Relaxed surfaces of DyBeGe (P-6m2)

Miller indices refer to the conventional cell with roughly a = 3.9 Å, c = 12.2 Å. A slab's termination, or an adsorbate's site, needn't be the most stable one. Unless it was free, the lattice is the bulk crystal's, which may come from another functional.

A (10-13) slab with H added as an adsorbate (Be18Dy18Ge18H), relaxed in RPBE with the first 30 atoms held:
55
Lattice="7.9041 0 0 1.976 15.9982 0 0 0 21.5066" pbc="T T F"
Ge 1.976 7.168 6.453
Ge 5.928 7.168 6.453
Ge 3.952 12.514 6.481
Ge 7.904 12.514 6.481
Be 3.952 1.886 6.626
Be 7.904 1.886 6.626
Dy 1.976 4.09 6.944
Dy 5.928 4.09 6.944
Dy 3.952 9.349 6.913
Dy 7.904 9.349 6.913
Dy 1.976 14.648 6.906
Dy 5.928 14.648 6.906
Ge 1.976 0.999 7.183
Ge 5.928 0.999 7.183
Be 3.952 6.474 7.345
Be 7.904 6.474 7.345
Be 1.976 11.746 7.306
Be 5.928 11.746 7.306
Ge 3.952 4.896 9.045
Ge 7.904 4.896 9.045
Ge 1.976 10.26 9.071
Ge 5.928 10.26 9.071
Be 3.952 15.577 9.058
Be 7.904 15.577 9.058
Dy 3.952 1.88 9.496
Dy 7.904 1.88 9.496
Dy 1.976 7.212 9.495
Dy 5.928 7.212 9.495
Dy 3.952 12.544 9.494
Dy 7.904 12.544 9.494
Be 3.952 9.489 9.942
Be 7.905 9.489 9.941
Ge 1.976 14.851 9.924
Ge 5.928 14.883 9.947
Be 1.985 4.194 9.993
Be 5.919 4.194 9.993
Be 5.928 13.343 11.679
Be 1.976 13.351 11.688
Ge 1.982 2.709 11.781
Ge 5.922 2.709 11.781
Ge 7.904 8.121 11.848
Ge 3.953 8.124 11.852
Dy 3.952 5.075 12.027
Dy 7.905 5.059 12.022
Dy 1.976 10.438 12.078
Dy 5.928 10.437 12.078
Dy 3.959 15.674 12.059
Dy 7.897 15.675 12.06
Be 1.976 7.215 12.322
Be 5.929 7.215 12.322
Be 3.952 1.805 12.406
Be 7.905 1.841 12.373
Ge 3.95 12.58 12.502
Ge 7.907 12.58 12.503
H 3.952 0.517 13.124

A (10-13) slab with OH added as an adsorbate (Be18Dy18Ge18HO), relaxed in RPBE with the first 30 atoms held:
56
Lattice="7.9041 0 0 1.976 15.9982 0 0 0 21.5066" pbc="T T F"
Ge 3.952 12.581 6.5
Ge 7.904 12.581 6.5
Be 3.952 1.866 6.65
Be 7.904 1.866 6.65
Be 1.976 7.228 6.686
Be 5.928 7.228 6.686
Dy 1.976 10.435 6.934
Dy 5.928 10.435 6.934
Dy 3.952 5.07 6.984
Dy 7.904 5.07 6.984
Dy 3.952 15.673 6.97
Dy 7.904 15.673 6.97
Ge 1.976 2.757 7.205
Ge 5.928 2.757 7.205
Ge 3.952 8.128 7.174
Ge 7.904 8.128 7.174
Be 1.976 13.334 7.329
Be 5.928 13.334 7.329
Be 1.976 4.214 9.045
Be 5.928 4.214 9.045
Be 3.952 9.477 9.104
Be 7.904 9.477 9.104
Ge 1.976 14.845 9.074
Ge 5.928 14.845 9.074
Dy 3.952 1.88 9.511
Dy 7.904 1.88 9.511
Dy 1.976 7.212 9.512
Dy 5.928 7.212 9.512
Dy 3.952 12.544 9.512
Dy 7.904 12.544 9.512
Ge 1.975 10.24 9.943
Ge 5.929 10.239 9.944
Ge 3.952 4.86 9.997
Ge 7.904 4.896 9.972
Be 3.957 15.599 9.985
Be 7.899 15.598 9.986
Be 3.952 6.499 11.645
Be 7.904 6.459 11.687
Be 1.975 11.747 11.696
Be 5.929 11.744 11.698
Ge 1.971 1.038 11.8
Ge 5.932 1.037 11.802
Dy 1.987 4.11 12.116
Dy 5.917 4.111 12.116
Dy 7.904 9.347 12.091
Dy 3.952 9.351 12.098
Dy 5.928 14.636 12.094
Dy 1.976 14.663 12.099
Be 7.904 1.924 12.42
Be 3.952 1.905 12.506
Ge 3.95 12.515 12.523
Ge 7.906 12.52 12.522
Ge 1.975 7.177 12.56
Ge 5.93 7.177 12.56
O 3.952 3.271 13.405
H 3.953 3.197 14.372

A (10-13) slab with OH added as an adsorbate (Be18Dy18Ge18HO), relaxed in RPBE with the first 30 atoms held:
56
Lattice="7.9041 0 0 1.976 15.9982 0 0 0 21.5066" pbc="T T F"
Ge 1.976 7.168 6.453
Ge 5.928 7.168 6.453
Ge 3.952 12.514 6.481
Ge 7.904 12.514 6.481
Be 3.952 1.886 6.626
Be 7.904 1.886 6.626
Dy 1.976 4.09 6.944
Dy 5.928 4.09 6.944
Dy 3.952 9.349 6.913
Dy 7.904 9.349 6.913
Dy 1.976 14.648 6.906
Dy 5.928 14.648 6.906
Ge 1.976 0.999 7.183
Ge 5.928 0.999 7.183
Be 3.952 6.474 7.345
Be 7.904 6.474 7.345
Be 1.976 11.746 7.306
Be 5.928 11.746 7.306
Ge 3.952 4.896 9.045
Ge 7.904 4.896 9.045
Ge 1.976 10.26 9.071
Ge 5.928 10.26 9.071
Be 3.952 15.577 9.058
Be 7.904 15.577 9.058
Dy 3.952 1.88 9.496
Dy 7.904 1.88 9.496
Dy 1.976 7.212 9.495
Dy 5.928 7.212 9.495
Dy 3.952 12.544 9.494
Dy 7.904 12.544 9.494
Be 3.952 9.485 9.937
Be 7.904 9.485 9.938
Ge 1.976 14.881 9.948
Ge 5.928 14.852 9.923
Be 1.97 4.194 9.984
Be 5.934 4.194 9.984
Be 1.976 13.307 11.645
Be 5.928 13.352 11.69
Ge 1.98 2.724 11.777
Ge 5.925 2.725 11.778
Ge 3.952 8.121 11.845
Ge 7.904 8.123 11.851
Dy 3.952 5.054 12.023
Dy 7.904 5.078 12.021
Dy 1.977 10.431 12.075
Dy 5.928 10.435 12.072
Dy 3.94 15.659 12.073
Dy 7.915 15.659 12.072
Be 1.978 7.215 12.322
Be 5.927 7.215 12.323
Be 3.953 1.832 12.391
Be 7.904 1.855 12.477
Ge 3.953 12.577 12.506
Ge 7.904 12.575 12.505
O 7.904 0.501 13.381
H 7.904 0.573 14.348

A (10-13) slab with O added as an adsorbate (Be18Dy18Ge18O), relaxed in RPBE with the first 30 atoms held:
55
Lattice="7.9041 0 0 1.976 15.9982 0 0 0 21.5066" pbc="T T F"
Ge 1.976 7.168 6.453
Ge 5.928 7.168 6.453
Ge 3.952 12.514 6.481
Ge 7.904 12.514 6.481
Be 3.952 1.886 6.626
Be 7.904 1.886 6.626
Dy 1.976 4.09 6.944
Dy 5.928 4.09 6.944
Dy 3.952 9.349 6.913
Dy 7.904 9.349 6.913
Dy 1.976 14.648 6.906
Dy 5.928 14.648 6.906
Ge 1.976 0.999 7.183
Ge 5.928 0.999 7.183
Be 3.952 6.474 7.345
Be 7.904 6.474 7.345
Be 1.976 11.746 7.306
Be 5.928 11.746 7.306
Ge 3.952 4.896 9.045
Ge 7.904 4.896 9.045
Ge 1.976 10.26 9.071
Ge 5.928 10.26 9.071
Be 3.952 15.577 9.058
Be 7.904 15.577 9.058
Dy 3.952 1.88 9.496
Dy 7.904 1.88 9.496
Dy 1.976 7.212 9.495
Dy 5.928 7.212 9.495
Dy 3.952 12.544 9.494
Dy 7.904 12.544 9.494
Be 3.952 9.477 9.929
Be 7.905 9.472 9.93
Ge 1.976 14.845 9.917
Ge 5.928 14.866 9.95
Be 1.972 4.195 9.977
Be 5.933 4.195 9.977
Be 1.976 13.266 11.625
Be 5.928 13.315 11.672
Ge 1.991 2.738 11.782
Ge 5.913 2.739 11.782
Ge 3.952 8.102 11.834
Ge 7.903 8.109 11.846
Dy 3.952 5.036 12.026
Dy 7.904 5.042 12.026
Dy 1.977 10.412 12.075
Dy 5.926 10.411 12.077
Dy 3.843 15.646 12.175
Dy 8.014 15.644 12.176
Be 1.975 7.197 12.315
Be 5.929 7.197 12.314
Be 3.952 1.846 12.395
Ge 3.953 12.544 12.501
Ge 7.903 12.543 12.5
Be 7.904 1.837 12.559
O 7.904 0.415 13.103

A (10-13) slab with O added as an adsorbate (Be18Dy18Ge18O), relaxed in RPBE with the first 30 atoms held:
55
Lattice="7.9041 0 0 1.976 15.9982 0 0 0 21.5066" pbc="T T F"
Ge 3.952 12.581 6.5
Ge 7.904 12.581 6.5
Be 3.952 1.866 6.65
Be 7.904 1.866 6.65
Be 1.976 7.228 6.686
Be 5.928 7.228 6.686
Dy 1.976 10.435 6.934
Dy 5.928 10.435 6.934
Dy 3.952 5.07 6.984
Dy 7.904 5.07 6.984
Dy 3.952 15.673 6.97
Dy 7.904 15.673 6.97
Ge 1.976 2.757 7.205
Ge 5.928 2.757 7.205
Ge 3.952 8.128 7.174
Ge 7.904 8.128 7.174
Be 1.976 13.334 7.329
Be 5.928 13.334 7.329
Be 1.976 4.214 9.045
Be 5.928 4.214 9.045
Be 3.952 9.477 9.104
Be 7.904 9.477 9.104
Ge 1.976 14.845 9.074
Ge 5.928 14.845 9.074
Dy 3.952 1.88 9.511
Dy 7.904 1.88 9.511
Dy 1.976 7.212 9.512
Dy 5.928 7.212 9.512
Dy 3.952 12.544 9.512
Dy 7.904 12.544 9.512
Ge 1.974 10.246 9.942
Ge 5.93 10.246 9.943
Ge 3.952 4.898 9.96
Ge 7.904 4.888 9.991
Be 3.956 15.6 9.976
Be 7.9 15.598 9.978
Be 3.952 6.541 11.62
Be 7.904 6.491 11.669
Be 1.975 11.759 11.694
Be 5.929 11.752 11.697
Ge 1.964 1.025 11.806
Ge 5.94 1.023 11.809
Dy 3.952 9.37 12.101
Dy 7.905 9.364 12.099
Dy 1.976 14.678 12.102
Dy 5.928 14.66 12.105
Dy 2.088 4.118 12.213
Dy 5.817 4.119 12.214
Be 7.904 1.909 12.426
Ge 3.952 12.527 12.521
Ge 7.904 12.532 12.52
Be 3.952 1.931 12.583
Ge 1.975 7.208 12.553
Ge 5.93 7.207 12.554
O 3.952 3.357 13.136

A (10-13) slab with CO added as an adsorbate (Be18CDy18Ge18O), relaxed in RPBE with the first 30 atoms held:
56
Lattice="7.9041 0 0 1.976 15.9982 0 0 0 21.5066" pbc="T T F"
Ge 3.952 12.581 6.5
Ge 7.904 12.581 6.5
Be 3.952 1.866 6.65
Be 7.904 1.866 6.65
Be 1.976 7.228 6.686
Be 5.928 7.228 6.686
Dy 1.976 10.435 6.934
Dy 5.928 10.435 6.934
Dy 3.952 5.07 6.984
Dy 7.904 5.07 6.984
Dy 3.952 15.673 6.97
Dy 7.904 15.673 6.97
Ge 1.976 2.757 7.205
Ge 5.928 2.757 7.205
Ge 3.952 8.128 7.174
Ge 7.904 8.128 7.174
Be 1.976 13.334 7.329
Be 5.928 13.334 7.329
Be 1.976 4.214 9.045
Be 5.928 4.214 9.045
Be 3.952 9.477 9.104
Be 7.904 9.477 9.104
Ge 1.976 14.845 9.074
Ge 5.928 14.845 9.074
Dy 3.952 1.88 9.511
Dy 7.904 1.88 9.511
Dy 1.976 7.212 9.512
Dy 5.928 7.212 9.512
Dy 3.952 12.544 9.512
Dy 7.904 12.544 9.512
Ge 1.975 10.241 9.939
Ge 5.929 10.243 9.941
Ge 3.952 4.886 9.972
Ge 7.904 4.9 9.978
Be 3.954 15.586 9.964
Be 7.902 15.587 9.964
Be 3.952 6.511 11.656
Be 7.904 6.466 11.682
Be 1.975 11.749 11.689
Be 5.928 11.736 11.704
Ge 1.94 0.955 11.808
Ge 5.964 0.954 11.809
Dy 2.042 4.091 12.126
Dy 5.862 4.091 12.128
Dy 3.952 9.355 12.101
Dy 7.904 9.357 12.098
Dy 1.976 14.641 12.127
Dy 5.927 14.656 12.118
Be 7.904 1.822 12.401
Be 3.952 1.791 12.504
Ge 1.972 7.218 12.538
Ge 5.932 7.217 12.537
Ge 3.955 12.516 12.522
Ge 7.901 12.521 12.518
C 3.952 3.112 13.409
O 3.951 4.332 13.75

A (10-13) slab with CO added as an adsorbate (Be18CDy18Ge18O), relaxed in RPBE with the first 30 atoms held:
56
Lattice="7.9041 0 0 1.976 15.9982 0 0 0 21.5066" pbc="T T F"
Ge 1.976 7.168 6.453
Ge 5.928 7.168 6.453
Ge 3.952 12.514 6.481
Ge 7.904 12.514 6.481
Be 3.952 1.886 6.626
Be 7.904 1.886 6.626
Dy 1.976 4.09 6.944
Dy 5.928 4.09 6.944
Dy 3.952 9.349 6.913
Dy 7.904 9.349 6.913
Dy 1.976 14.648 6.906
Dy 5.928 14.648 6.906
Ge 1.976 0.999 7.183
Ge 5.928 0.999 7.183
Be 3.952 6.474 7.345
Be 7.904 6.474 7.345
Be 1.976 11.746 7.306
Be 5.928 11.746 7.306
Ge 3.952 4.896 9.045
Ge 7.904 4.896 9.045
Ge 1.976 10.26 9.071
Ge 5.928 10.26 9.071
Be 3.952 15.577 9.058
Be 7.904 15.577 9.058
Dy 3.952 1.88 9.496
Dy 7.904 1.88 9.496
Dy 1.976 7.212 9.495
Dy 5.928 7.212 9.495
Dy 3.952 12.544 9.494
Dy 7.904 12.544 9.494
Be 3.952 9.481 9.938
Be 7.904 9.482 9.938
Ge 1.976 14.85 9.932
Ge 5.928 14.858 9.925
Be 1.976 4.204 9.96
Be 5.928 4.208 9.964
Be 1.976 13.334 11.675
Be 5.928 13.292 11.654
Ge 1.944 2.809 11.797
Ge 5.96 2.809 11.801
Ge 7.905 8.119 11.847
Ge 3.952 8.124 11.853
Dy 3.952 5.061 12.018
Dy 7.905 5.072 12.036
Dy 1.976 10.426 12.083
Dy 5.928 10.432 12.083
Dy 4.021 15.673 12.09
Dy 7.835 15.673 12.089
Be 1.978 7.226 12.321
Be 5.926 7.228 12.322
Be 7.904 1.928 12.366
Be 3.952 1.958 12.47
Ge 3.947 12.533 12.484
Ge 7.909 12.533 12.485
C 3.952 0.637 13.372
O 5.93 15.408 13.701
